Relaxed structures: Fm-3m GeTe(100) on C2/m Ga2O3(100)

2 cells of GeTe(100) on 2 of Ga2O3(100), with [010] along [001]; the film is strained by +2.3% and −2.3% in the plane and +0.2% along its normal. The learned potential PET-MAD placed the film on the substrate, for up to three pairs of terminations. DFT then relaxed up to 6 Å on each side of the interface, with the rest of the substrate held and the rest of the film rigid, and the same atoms of each slab alone.

The strained slab of Fm-3m GeTe(100) alone (16 Ge and 16 Te atoms), relaxed in r2SCAN+rVV10:
32
Lattice="0 5.807 0 -6.0793 0 0 0 0 34.56" pbc="T T F"
Te -4.702 1.368 6.854
Te -1.662 4.288 6.854
Ge -1.963 1.38 7.038
Ge -5.003 4.282 7.039
Ge -4.94 1.38 9.688
Ge -1.9 4.286 9.687
Te -1.67 1.382 9.793
Te -4.709 4.28 9.793
Te -4.749 1.385 12.815
Ge -1.709 1.385 12.815
Ge -4.749 4.289 12.815
Te -1.709 4.289 12.815
Ge -4.749 1.385 15.792
Te -1.709 1.385 15.792
Te -4.749 4.289 15.792
Ge -1.709 4.289 15.792
Te -4.749 1.385 18.769
Ge -1.709 1.385 18.769
Ge -4.749 4.289 18.769
Te -1.709 4.289 18.769
Ge -4.749 1.385 21.746
Te -1.709 1.385 21.746
Te -4.749 4.289 21.746
Ge -1.709 4.289 21.746
Te -4.641 1.357 24.767
Te -1.601 4.26 24.767
Ge -1.814 1.41 24.874
Ge -4.853 4.314 24.874
Ge -4.918 1.45 27.545
Ge -1.879 4.354 27.545
Te -1.578 1.346 27.726
Te -4.617 4.25 27.726
